Relaxed structures from a DFT study of the Σ51 (551)[1-10] symmetric tilt grain boundary in CsCl-type IrAl

They can include metastable forms and reference structures, such as a clean host or a free molecule. Learned potentials proposed many of the starting structures, and made any amorphous part.

One form of the boundary (116 Al and 116 Ir atoms), relaxed in r2SCAN:
232
Lattice="8.4672 0 0 -2.1168 15.1169 0 0 0 25.14" pbc="T T T"
Ir 1.036 13.631 0.189
Ir 5.289 13.627 0.184
Al -1.062 12.157 0.443
Al 3.168 12.155 0.451
Ir 1.048 10.693 0.669
Ir 5.294 10.697 0.675
Al -1.066 9.223 0.82
Al 3.175 9.229 0.845
Ir 1.055 7.734 0.963
Ir 5.288 7.726 0.973
Al 3.173 6.216 1.156
Al 7.405 6.217 1.152
Ir 1.053 4.724 1.286
Ir 5.293 4.731 1.267
Al 3.169 3.244 1.534
Al 7.413 3.241 1.532
Ir 1.058 1.779 1.726
Ir 5.288 1.784 1.699
Al 3.184 0.283 2.024
Al 7.399 0.27 1.993
Ir 3.166 13.925 2.227
Ir -1.07 13.918 2.255
Al 1.072 12.48 2.62
Al 5.26 12.487 2.639
Ir -1.065 11.027 2.819
Ir 3.17 11.007 2.795
Al 1.056 9.57 2.982
Al 5.285 9.577 2.99
Ir -1.066 8.06 3.063
Ir 3.177 8.054 3.07
Al 1.061 6.548 3.16
Al 5.289 6.521 3.199
Ir 3.169 5.013 3.329
Ir 7.411 5.002 3.332
Al 5.305 3.493 3.577
Al 1.105 3.449 3.714
Ir 7.476 2.021 3.787
Ir 3.266 2.054 3.821
Al 1.193 0.598 3.999
Al 5.277 0.589 4.015
Ir 5.341 14.352 4.332
Ir 1.138 14.224 4.389
Al -1.084 12.891 4.868
Ir 1.068 11.363 5.032
Ir 5.264 11.407 5.05
Ir 1.021 5.331 5.25
Al 3.156 6.755 5.2
Al 7.386 6.781 5.201
Ir 1.053 8.344 5.164
Ir 5.286 8.34 5.172
Al -1.061 9.893 5.169
Al 3.17 9.884 5.154
Ir 5.287 5.248 5.29
Al 3.305 13.341 5.543
Al 7.033 3.455 5.735
Al 0.002 0.6 6.214
Ir 2.326 1.119 6.214
Ir 6.148 1.132 6.212
Al 4.239 3.021 6.217
Al 1.453 3.442 6.683
Al 0.928 13.348 6.88
Ir 3.182 5.246 7.136
Ir 7.438 5.34 7.18
Al 1.081 6.776 7.224
Al 5.307 6.76 7.23
Ir 3.181 8.327 7.257
Ir -1.056 8.358 7.261
Al 1.063 9.885 7.271
Al 5.295 9.892 7.26
Ir -1.031 11.414 7.375
Ir 3.168 11.356 7.396
Al 5.317 12.892 7.559
Ir 3.096 14.223 8.035
Ir -1.106 14.352 8.097
Al 3.191 0.59 8.416
Al 7.274 0.598 8.427
Ir 0.992 2.02 8.637
Ir 5.202 2.056 8.607
Al 7.365 3.452 8.708
Al 3.161 3.494 8.852
Ir 1.054 5.001 9.095
Ir 5.297 5.016 9.098
Al 3.178 6.521 9.228
Al 7.403 6.55 9.269
Ir 1.062 8.046 9.361
Ir 5.292 8.069 9.361
Al -1.052 9.582 9.439
Al 3.177 9.567 9.443
Ir 1.065 11.004 9.632
Ir 5.297 11.031 9.609
Al -1.026 12.486 9.788
Al 3.162 12.481 9.806
Ir 1.068 13.924 10.199
Ir 5.303 13.92 10.171
Al 1.069 0.271 10.434
Al 5.284 0.283 10.402
Ir 3.18 1.784 10.729
Ir 7.409 1.781 10.7
Al 1.054 3.241 10.893
Al 5.299 3.245 10.893
Ir 7.413 4.725 11.141
Ir 3.174 4.731 11.161
Al 1.061 6.218 11.281
Al 5.294 6.216 11.266
Ir -1.055 7.735 11.463
Ir 3.178 7.726 11.457
Al 1.064 9.229 11.584
Al 5.294 9.224 11.605
Ir -1.06 10.698 11.753
Ir 3.185 10.694 11.758
Al 1.065 12.155 11.976
Al 5.296 12.158 11.983
Ir -1.055 13.628 12.242
Ir 3.197 13.632 12.237
Al 3.186 0 12.499
Al 7.413 0.001 12.498
Ir 1.061 1.49 12.754
Ir 5.314 1.486 12.759
Al 3.182 2.962 13.021
Al 7.413 2.96 13.013
Ir 1.056 4.42 13.245
Ir 5.302 4.424 13.239
Al 3.175 5.888 13.415
Al 7.416 5.894 13.39
Ir 1.062 7.391 13.543
Ir 5.295 7.383 13.533
Al -1.055 8.9 13.722
Al 3.178 8.901 13.726
Ir 1.058 10.386 13.837
Ir 5.298 10.393 13.856
Al -1.063 11.876 14.102
Al 3.182 11.873 14.104
Ir 1.063 13.333 14.269
Ir 5.292 13.338 14.296
Al -1.048 14.847 14.563
Al 3.166 14.834 14.594
Ir 3.184 1.192 14.797
Ir 7.42 1.199 14.825
Al 1.09 2.63 15.209
Al 5.278 2.637 15.19
Ir 3.18 4.11 15.365
Ir 7.415 4.09 15.389
Al 1.065 5.54 15.56
Al 5.294 5.547 15.552
Ir 3.173 7.063 15.64
Ir 7.416 7.057 15.633
Al 5.289 8.569 15.73
Al 1.061 8.596 15.769
Ir -1.061 10.115 15.902
Ir 3.181 10.104 15.899
Al 1.045 11.624 16.147
Al 5.246 11.667 16.284
Ir -1.125 13.096 16.357
Ir 3.084 13.063 16.391
Al 1.073 14.528 16.585
Al 5.158 14.519 16.569
Ir 1.01 0.764 16.902
Ir 5.212 0.893 16.959
Al 7.435 2.226 17.438
Ir 1.086 3.71 17.62
Ir 5.283 3.754 17.602
Al 3.181 5.233 17.724
Al 7.412 5.224 17.739
Ir 1.064 6.777 17.742
Ir 5.297 6.773 17.734
Al -1.035 8.336 17.771
Al 3.194 8.362 17.769
Ir 5.329 9.786 17.82
Ir 1.064 9.869 17.86
Al 3.046 1.776 18.113
Al -0.683 11.662 18.305
Al 2.112 12.096 18.787
Ir 0.202 13.985 18.782
Ir 4.024 13.998 18.784
Al 6.348 14.517 18.784
Al 4.898 11.675 19.253
Al 5.423 1.769 19.45
Ir 3.169 9.871 19.706
Al 1.055 5.225 19.83
Al 5.287 5.232 19.841
Ir 3.169 6.79 19.827
Ir 7.406 6.759 19.831
Al 5.27 8.341 19.794
Al 1.044 8.356 19.8
Ir -1.088 9.777 19.75
Ir 7.381 3.703 19.945
Ir 3.183 3.761 19.966
Al 1.033 2.225 20.129
Ir 3.254 0.894 20.605
Ir 7.457 0.764 20.667
Al -0.924 14.518 20.997
Al 3.159 14.527 20.986
Ir 1.148 13.061 21.177
Ir 5.359 13.097 21.206
Al -1.015 11.665 21.278
Al 3.19 11.623 21.422
Ir 1.053 10.101 21.668
Ir 5.297 10.116 21.665
Al -1.053 8.567 21.839
Al 3.172 8.596 21.798
Ir 1.058 7.048 21.931
Ir 5.288 7.071 21.931
Al 7.402 5.535 22.009
Al 3.173 5.55 22.013
Ir 1.054 4.086 22.179
Ir 5.285 4.112 22.202
Al 3.189 2.636 22.376
Al 7.377 2.631 22.358
Ir 1.047 1.197 22.741
Ir 5.282 1.193 22.769
Al 1.066 14.834 22.972
Al 5.282 14.846 23.004
Ir -1.059 13.336 23.27
Ir 3.17 13.333 23.299
Al 1.052 11.872 23.463
Al 5.297 11.875 23.463
Ir -1.063 10.392 23.711
Ir 3.177 10.386 23.731
Al 1.057 8.901 23.836
Al 5.289 8.899 23.851
Ir 3.172 7.391 24.027
Ir 7.406 7.382 24.033
Al 1.056 5.893 24.175
Al 5.287 5.888 24.154
Ir 3.165 4.423 24.328
Ir 7.411 4.419 24.323
Al 5.285 2.962 24.546
Al 1.054 2.959 24.553
Ir 3.153 1.485 24.807
Ir 7.406 1.489 24.812
Al 1.054 -0.001 25.068
Al 5.282 0 25.069

One form of the boundary (116 Al and 116 Ir atoms), relaxed in r2SCAN:
232
Lattice="8.4672 0 0 -2.1168 15.1169 0 0 0 25.1632" pbc="T T T"
Ir 5.267 13.643 0.181
Ir 1.036 13.655 0.197
Al -1.071 12.184 0.44
Al 3.164 12.178 0.46
Ir 1.053 10.723 0.684
Ir 5.285 10.725 0.674
Al -1.063 9.268 0.846
Al 3.169 9.262 0.855
Ir 1.056 7.756 0.984
Ir 5.287 7.766 0.966
Al 7.406 6.255 1.149
Al 3.169 6.242 1.163
Ir 1.054 4.749 1.272
Ir 5.287 4.75 1.286
Al 7.393 3.273 1.492
Al 3.165 3.246 1.571
Ir 1.041 1.797 1.685
Ir 5.257 1.804 1.723
Al 7.4 0.247 2
Al 3.155 0.307 2.054
Ir -1.065 13.939 2.236
Ir 3.147 13.936 2.248
Al 1.04 12.499 2.661
Al 5.286 12.517 2.67
Ir -1.066 11.038 2.809
Ir 3.172 11.046 2.818
Al 1.054 9.61 3.013
Al 5.289 9.614 3.003
Ir -1.056 8.077 3.073
Ir 3.17 8.085 3.08
Al 1.065 6.542 3.196
Al 5.29 6.583 3.151
Ir 3.183 5.034 3.338
Ir 7.411 5.029 3.31
Al 1.108 3.487 3.597
Ir 7.457 2.062 3.692
Al 5.272 3.464 3.704
Ir 3.199 2.026 3.899
Al 1.028 0.626 4.004
Al 5.391 0.608 3.992
Ir 1.125 14.303 4.367
Ir 5.346 14.316 4.372
Ir 1.06 11.408 5.084
Ir 5.293 11.427 5.09
Ir 5.322 5.362 5.231
Al 3.176 6.772 5.209
Al 7.415 6.795 5.208
Ir 1.062 8.335 5.179
Ir 5.291 8.37 5.173
Al -1.056 9.923 5.165
Al 3.178 9.92 5.165
Ir 1.04 5.266 5.292
Al 3.201 13.166 5.417
Al 7.55 3.606 5.563
Al -1.034 13.332 5.557
Al 4.209 0.676 6.208
Ir 6.479 1.36 6.168
Ir 1.859 0.778 6.26
Al 2.023 3.186 6.291
Al 5.175 3.55 6.811
Ir 3.198 5.233 7.142
Ir 7.38 5.354 7.207
Al 1.065 6.754 7.242
Al 5.287 6.777 7.234
Ir -1.054 8.348 7.275
Ir 3.177 8.321 7.275
Al 1.058 9.849 7.274
Al 5.296 9.851 7.276
Ir -1.056 11.35 7.432
Ir 3.176 11.352 7.431
Al 1.064 12.889 7.545
Al 5.276 12.899 7.481
Ir 3.159 14.296 8.024
Ir -1.106 14.203 8.131
Al 7.454 0.572 8.269
Al 3.097 0.589 8.466
Ir 1.026 2.022 8.627
Ir 5.245 1.987 8.673
Al 7.412 3.41 8.689
Al 3.153 3.46 8.849
Ir 1.048 4.995 9.103
Ir 5.295 4.981 9.12
Al 3.171 6.493 9.246
Al 7.413 6.536 9.298
Ir 1.067 8.041 9.381
Ir 5.29 8.029 9.384
Al -1.052 9.539 9.469
Al 3.182 9.535 9.48
Ir 1.073 11.001 9.627
Ir 5.294 10.994 9.622
Al 3.195 12.48 9.827
Al -1.045 12.44 9.869
Ir 1.09 13.9 10.192
Ir 5.309 13.907 10.173
Al 5.325 0.24 10.444
Al 1.06 0.28 10.432
Ir 3.201 1.751 10.742
Ir 7.426 1.76 10.701
Al 1.062 3.224 10.901
Al 5.312 3.213 10.922
Ir 3.185 4.702 11.169
Ir 7.408 4.704 11.156
Al 1.065 6.18 11.286
Al 5.295 6.193 11.312
Ir -1.053 7.708 11.484
Ir 3.179 7.697 11.477
Al 1.072 9.198 11.625
Al 5.292 9.194 11.618
Ir -1.05 10.668 11.765
Ir 3.185 10.674 11.776
Al 1.08 12.134 12.002
Al 5.3 12.145 11.981
Ir -1.025 13.618 12.242
Ir 3.196 13.609 12.258
Al 1.083 15.102 12.534
Al 5.307 15.113 12.505
Ir 1.084 1.474 12.763
Ir 5.315 1.462 12.779
Al 3.187 2.939 13.041
Al 7.422 2.933 13.021
Ir 1.066 4.392 13.256
Ir 5.298 4.394 13.265
Al 7.413 5.848 13.427
Al 3.181 5.855 13.436
Ir 1.064 7.351 13.548
Ir 5.294 7.361 13.565
Al -1.055 8.862 13.731
Al 3.181 8.875 13.745
Ir 1.063 10.367 13.867
Ir 5.297 10.368 13.854
Al -1.043 11.844 14.074
Al 3.186 11.871 14.153
Ir 1.093 13.313 14.305
Ir 5.31 13.32 14.266
Al 3.195 14.81 14.636
Al -1.05 14.87 14.581
Ir 3.203 1.181 14.829
Ir 7.415 1.178 14.817
Al 5.31 2.618 15.242
Al 1.064 2.6 15.252
Ir 3.178 4.071 15.4
Ir 7.416 4.078 15.391
Al 1.061 5.503 15.584
Al 5.296 5.507 15.594
Ir 3.18 7.032 15.661
Ir 7.406 7.04 15.655
Al 1.06 8.534 15.733
Al 5.286 8.575 15.777
Ir -1.061 10.088 15.891
Ir 3.168 10.083 15.92
Al 5.242 11.63 16.179
Al 1.078 11.653 16.286
Ir -1.106 13.055 16.273
Ir 3.152 13.091 16.481
Al 0.96 14.509 16.574
Al 5.322 14.491 16.586
Ir 5.226 0.814 16.949
Ir 1.004 0.801 16.954
Ir 1.058 3.69 17.672
Ir 5.291 3.709 17.665
Al 3.173 5.197 17.746
Al 7.406 5.194 17.747
Ir 1.059 6.747 17.755
Ir 5.288 6.782 17.761
Al -1.064 8.322 17.79
Al 3.175 8.345 17.791
Ir 1.028 9.755 17.812
Ir 5.311 9.851 17.873
Al 3.15 1.951 17.998
Al 7.385 1.785 18.138
Al -1.2 11.511 18.145
Ir -0.128 13.757 18.75
Ir 4.491 14.338 18.842
Al 2.142 14.441 18.789
Al 4.328 11.931 18.873
Al 1.176 11.567 19.393
Ir 3.152 9.884 19.723
Al 1.063 8.34 19.815
Al 5.285 8.363 19.823
Ir -1.03 9.763 19.789
Al 1.054 5.266 19.858
Al 5.292 5.268 19.856
Ir 3.174 6.796 19.856
Ir 7.404 6.769 19.857
Ir 3.174 3.765 20.012
Ir 7.406 3.767 20.014
Al 1.074 2.218 20.063
Al 5.286 2.228 20.127
Ir 3.191 0.821 20.606
Ir 7.456 0.914 20.713
Al -1.104 14.545 20.851
Al 3.253 14.528 21.047
Ir 5.324 13.095 21.208
Al -1.061 11.707 21.27
Ir 1.106 13.13 21.254
Al 3.197 11.657 21.431
Ir 1.056 10.136 21.701
Ir 5.303 10.122 21.685
Al 3.18 8.624 21.828
Al -1.063 8.581 21.88
Ir 1.06 7.088 21.965
Ir 5.283 7.076 21.963
Al 3.169 5.582 22.061
Al 7.402 5.578 22.051
Ir 1.056 4.123 22.203
Ir 5.277 4.116 22.208
Al 3.155 2.637 22.409
Al 7.395 2.677 22.45
Ir 1.042 1.21 22.755
Ir 5.261 1.217 22.773
Al 5.29 14.836 23.014
Al 1.025 14.877 23.025
Ir -1.075 13.357 23.282
Ir 3.149 13.366 23.324
Al 1.039 11.904 23.504
Al 5.288 11.893 23.482
Ir -1.057 10.413 23.738
Ir 3.166 10.415 23.751
Al 1.055 8.924 23.893
Al 5.286 8.937 23.868
Ir 3.172 7.42 24.058
Ir 7.403 7.409 24.065
Al 1.058 5.923 24.2
Al 5.278 5.919 24.206
Ir 7.401 4.449 24.347
Ir 3.165 4.443 24.358
Al 1.05 2.972 24.563
Al 5.27 2.983 24.584
Ir 3.155 1.508 24.839
Ir 7.375 1.499 24.823
Al 1.043 0.004 25.087
Al 5.267 0.015 25.116

One form of the boundary (126 Al and 126 Ir atoms), relaxed in r2SCAN:
252
Lattice="8.4672 0 0 -2.1168 15.1169 0 0 0 27.16" pbc="T T T"
Ir 1.047 13.596 0.132
Ir 5.267 13.592 0.139
Al -1.073 12.085 0.335
Al 3.155 12.086 0.374
Ir 1.033 10.595 0.55
Ir 5.281 10.59 0.569
Al -1.074 9.129 0.805
Al 3.157 9.149 0.829
Ir 1.036 7.698 1.027
Ir 5.282 7.702 1.039
Al 7.392 6.25 1.239
Al 3.16 6.265 1.247
Ir 1.041 4.792 1.418
Ir 5.278 4.791 1.43
Al 3.162 3.294 1.599
Al 7.391 3.293 1.613
Ir 1.042 1.79 1.768
Ir 5.277 1.782 1.791
Al 3.162 0.267 1.983
Al 7.386 0.266 1.989
Ir -1.081 13.88 2.129
Ir 3.158 13.887 2.196
Al 1.047 12.357 2.41
Al 5.257 12.351 2.427
Ir -1.086 10.875 2.622
Ir 3.156 10.933 2.646
Al 1.083 9.466 3.02
Al 5.228 9.477 3.063
Ir -1.077 8.016 3.211
Ir 3.164 8.004 3.182
Al 1.049 6.599 3.44
Al 5.275 6.598 3.436
Ir 3.162 5.088 3.532
Ir 7.398 5.1 3.535
Al 1.044 3.604 3.635
Al 5.281 3.6 3.655
Ir 3.164 2.06 3.804
Ir 7.394 2.055 3.812
Al 1.044 0.523 4.001
Al 5.273 0.475 4.101
Ir 1.007 14.126 4.166
Ir 5.301 14.116 4.186
Al -1.132 12.609 4.378
Al 3.149 12.721 4.625
Ir 1.032 11.268 4.747
Ir 5.243 11.244 4.838
Al -1.059 9.825 5.129
Ir 1.074 8.373 5.44
Ir 5.269 8.39 5.499
Al 3.171 6.925 5.64
Ir 1.048 2.362 5.75
Al 3.178 3.847 5.713
Al 7.393 3.848 5.712
Ir 1.052 5.373 5.662
Ir 5.289 5.392 5.661
Al 7.403 6.956 5.71
Ir 5.285 2.339 5.768
Al 7.442 0.628 6.02
Al 3.129 0.655 6
Al 3.029 10.288 6.061
Ir -1.042 14.267 6.153
Al -0.276 12.039 6.749
Ir 1.855 13.445 6.743
Ir 4.479 13.399 6.714
Al 5.48 10.399 7.335
Al 5.292 0.569 7.442
Al 1.061 0.944 7.712
Ir 3.185 2.403 7.738
Ir 7.4 2.397 7.735
Al 1.061 3.878 7.77
Al 5.291 3.879 7.756
Ir 3.178 5.421 7.803
Ir 7.41 5.4 7.804
Al 1.055 6.961 7.783
Al 5.296 6.958 7.816
Ir 3.179 8.414 7.936
Ir -1.066 8.377 8.068
Al 1.064 9.87 8.312
Ir 3.22 11.341 8.519
Ir -1.062 11.176 8.816
Al 5.422 12.718 8.875
Al 1.024 12.703 8.962
Ir 3.201 14.084 9.209
Ir -1.032 14.192 9.263
Al 3.223 0.499 9.378
Al 7.393 0.492 9.367
Ir 5.3 2.081 9.649
Ir 1.069 2.164 9.749
Al 3.192 3.648 9.842
Al 7.412 3.647 9.836
Ir 1.071 5.148 9.949
Ir 5.3 5.122 9.939
Al 3.192 6.632 10.034
Al 7.42 6.632 10.025
Ir 5.29 8.036 10.288
Ir 1.095 8.055 10.267
Al 3.234 9.548 10.342
Al -1.063 9.446 10.52
Ir 1.106 10.93 10.822
Ir 5.302 10.945 10.828
Al -1.04 12.399 11.042
Al 3.206 12.365 11.014
Ir 1.092 13.9 11.285
Ir 5.297 13.907 11.272
Al 5.308 0.28 11.439
Al 1.078 0.283 11.469
Ir 3.192 1.809 11.687
Ir 7.421 1.809 11.678
Al 5.305 3.314 11.853
Al 1.075 3.355 11.91
Ir 7.419 4.836 12.046
Ir 3.196 4.828 12.061
Al 1.08 6.294 12.239
Al 5.302 6.306 12.219
Ir 3.186 7.738 12.444
Ir -1.035 7.733 12.451
Al 5.299 9.184 12.647
Al 1.086 9.177 12.661
Ir -1.032 10.634 12.915
Ir 3.188 10.628 12.915
Al 1.084 12.117 13.114
Al 5.303 12.106 13.086
Ir -1.04 13.616 13.319
Ir 3.192 13.62 13.318
Al 3.194 0.015 13.526
Al 7.426 0.007 13.497
Ir 1.083 1.525 13.719
Ir 5.303 1.521 13.712
Al 7.424 3.032 13.915
Al 3.196 3.031 13.954
Ir 1.07 4.526 14.149
Ir 5.317 4.522 14.13
Al 3.193 5.968 14.409
Al 7.424 5.988 14.385
Ir 1.069 7.415 14.619
Ir 5.314 7.419 14.607
Al -1.042 8.867 14.819
Al 3.19 8.852 14.827
Ir 1.073 10.326 15.011
Ir 5.309 10.325 14.998
Al -1.04 11.824 15.193
Al 3.189 11.823 15.179
Ir 5.309 13.327 15.348
Ir 1.073 13.335 15.371
Al -1.036 14.851 15.569
Al 3.188 14.85 15.563
Ir 7.431 1.237 15.709
Ir 3.192 1.23 15.776
Al 1.093 2.766 16.007
Al 5.303 2.76 15.99
Ir 3.195 4.184 16.226
Ir 7.436 4.242 16.202
Al 1.123 5.64 16.643
Al 5.268 5.651 16.6
Ir 3.187 7.113 16.762
Ir 7.427 7.101 16.791
Al 1.076 8.519 17.016
Al 5.301 8.518 17.02
Ir -1.048 10.017 17.115
Ir 3.188 10.029 17.112
Al 1.069 11.517 17.235
Al 5.306 11.513 17.215
Ir -1.044 13.062 17.392
Ir 3.186 13.057 17.384
Al 5.306 14.594 17.581
Ir 5.343 0.991 17.746
Al 1.078 14.642 17.681
Ir 1.049 1.001 17.766
Al 7.482 2.508 17.958
Al 3.201 2.396 18.205
Ir 5.318 3.849 18.327
Ir 1.108 3.873 18.418
Al 7.409 5.292 18.709
Ir 5.276 6.744 19.02
Ir 1.081 6.727 19.079
Al 3.18 8.192 19.22
Ir 1.062 9.724 19.241
Ir 5.298 9.744 19.242
Al -1.053 8.161 19.29
Al -1.043 11.269 19.292
Al 3.172 11.269 19.293
Ir 1.065 12.778 19.348
Ir 5.302 12.755 19.33
Al 3.322 4.828 19.641
Al -1.092 14.488 19.6
Al 3.222 14.462 19.58
Ir 7.392 0.849 19.733
Ir 1.871 1.718 20.294
Ir 4.495 1.672 20.323
Al 6.626 3.078 20.329
Al 0.87 4.718 20.915
Al 1.059 14.548 21.022
Al 1.059 11.238 21.336
Ir -1.05 12.72 21.315
Ir 3.165 12.714 21.318
Al 5.289 14.172 21.292
Al 1.055 8.159 21.396
Al 5.295 8.156 21.363
Ir -1.06 9.717 21.384
Ir 3.173 9.696 21.383
Al 5.289 11.239 21.35
Ir 3.171 6.703 21.516
Ir 7.417 6.74 21.648
Al 5.286 5.247 21.893
Ir 3.13 3.776 22.099
Ir 7.412 3.941 22.396
Al 0.928 2.399 22.455
Al 5.326 2.414 22.542
Ir 7.382 0.925 22.843
Ir 3.15 1.032 22.789
Al -1.043 14.625 22.947
Al 3.127 14.618 22.958
Ir 1.05 13.036 23.229
Ir 5.281 12.953 23.329
Al -1.062 11.47 23.416
Al 3.158 11.469 23.422
Ir 1.05 9.994 23.519
Ir 5.279 9.969 23.529
Al -1.069 8.485 23.605
Al 3.159 8.485 23.614
Ir 5.256 7.062 23.847
Al 3.117 5.569 23.922
Ir 1.06 7.081 23.868
Al 7.414 5.671 24.1
Ir 1.048 4.172 24.408
Ir 5.244 4.187 24.402
Al 7.39 2.717 24.622
Al 3.145 2.752 24.594
Ir 1.053 1.21 24.852
Ir 5.258 1.217 24.865
Al 1.043 14.837 25.019
Al 5.273 14.834 25.049
Ir -1.071 13.308 25.258
Ir 3.158 13.308 25.267
Al 1.045 11.803 25.433
Al 5.276 11.762 25.49
Ir -1.068 10.281 25.626
Ir 3.155 10.289 25.641
Al 1.048 8.811 25.799
Al 5.271 8.823 25.819
Ir 3.165 7.379 26.024
Ir 7.385 7.384 26.031
Al 1.052 5.933 26.227
Al 5.265 5.94 26.241
Ir 3.163 4.489 26.495
Ir 7.383 4.483 26.495
Al 1.047 3.011 26.666
Al 5.266 3 26.694
Ir 3.158 1.497 26.898
Ir 7.39 1.501 26.899
Al -1.075 15.11 27.077
Al 3.156 15.102 27.106

One form of the boundary (58 Al and 58 Ir atoms), relaxed in r2SCAN:
116
Lattice="4.2336 0 0 2.1168 15.1169 0 0 0 25.1116" pbc="T T T"
Ir 5.391 10.459 0.227
Al 3.268 8.984 0.389
Ir 1.146 7.478 0.547
Al 3.273 5.972 0.72
Ir 1.166 4.492 0.846
Al 3.297 3.023 1.074
Ir 1.19 1.562 1.292
Al 3.305 0.074 1.54
Ir 3.295 13.716 1.765
Al 5.396 12.237 2.054
Ir 3.267 10.804 2.341
Al 5.375 9.344 2.51
Ir 3.252 7.829 2.617
Al 1.146 6.28 2.801
Ir 3.275 4.768 2.936
Al 1.205 3.265 3.254
Ir 3.341 1.824 3.37
Al 1.236 0.314 3.679
Ir 5.424 13.982 3.785
Ir 5.36 11.177 4.499
Al 3.274 12.757 4.516
Al 3.247 6.63 4.748
Ir 5.339 8.177 4.714
Al 3.23 9.723 4.66
Ir 1.135 5.083 4.95
Ir 1.399 1.974 5.546
Al 3.458 3.405 5.468
Al 3.531 0.452 5.567
Ir 3.181 5.438 6.804
Al 1.058 6.809 6.808
Ir 3.164 8.411 6.807
Al 5.27 9.911 6.788
Ir 3.142 11.493 6.827
Al 5.185 13.054 6.952
Ir 2.884 14.66 7.503
Al 2.883 0.971 7.925
Ir 0.806 2.319 8.225
Al 2.972 3.681 8.39
Ir 0.984 5.224 8.723
Al 3.104 6.732 8.854
Ir 5.233 8.259 8.907
Al 3.102 9.763 8.957
Ir 5.202 11.238 9.088
Al 3.057 12.735 9.207
Ir 5.139 14.154 9.637
Al 0.902 0.509 9.904
Ir 3.031 1.994 10.283
Al 0.933 3.459 10.477
Ir 3.08 4.95 10.736
Al 0.971 6.456 10.852
Ir 3.093 7.971 11.019
Al 5.199 9.462 11.132
Ir 3.071 10.932 11.263
Al 5.176 12.39 11.48
Ir 3.047 13.846 11.738
Al 3.045 0.196 12.021
Ir 0.933 1.684 12.28
Al 3.062 3.169 12.553
Ir 0.96 4.658 12.782
Al 3.083 6.133 12.945
Ir 5.204 7.639 13.103
Al 3.078 9.145 13.276
Ir 5.184 10.625 13.402
Al 3.054 12.094 13.63
Ir 5.16 13.555 13.848
Al 3.045 15.043 14.096
Ir 3.055 1.401 14.321
Al 0.954 2.88 14.61
Ir 3.084 4.313 14.897
Al 0.976 5.773 15.066
Ir 3.099 7.287 15.172
Al 5.205 8.837 15.357
Ir 3.075 10.349 15.492
Al 5.145 11.852 15.81
Ir 3.01 13.293 15.926
Al 5.114 14.803 16.234
Ir 0.927 1.135 16.34
Al 3.076 2.36 17.072
Ir 0.991 3.94 17.055
Al 3.12 5.394 17.216
Ir 1.012 6.94 17.27
Al 3.103 8.487 17.304
Ir 5.215 10.034 17.506
Al 2.892 11.712 18.023
Ir 4.951 13.143 18.101
Al 2.819 14.665 18.123
Al 1.081 5.206 19.344
Ir 3.208 3.624 19.383
Ir 3.186 6.706 19.363
Al 5.293 8.308 19.364
Ir 3.17 9.678 19.36
Al 1.165 2.063 19.508
Ir 3.466 0.457 20.059
Al 3.468 14.146 20.481
Ir 5.544 12.798 20.781
Al 3.378 11.436 20.946
Ir 5.367 9.893 21.279
Al 3.246 8.385 21.41
Al 3.249 5.354 21.512
Ir 1.118 6.858 21.462
Ir 1.149 3.879 21.644
Al 3.294 2.382 21.763
Ir 1.212 0.963 22.193
Al 5.449 14.607 22.46
Ir 3.32 13.123 22.839
Al 5.418 11.658 23.033
Ir 3.27 10.167 23.292
Al 5.379 8.661 23.407
Ir 3.258 7.146 23.575
Al 1.151 5.655 23.687
Ir 3.28 4.185 23.819
Al 1.175 2.727 24.036
Ir 3.304 1.271 24.293
Al 3.305 14.921 24.577
Ir 5.417 13.433 24.836
Al 3.288 11.948 25.109
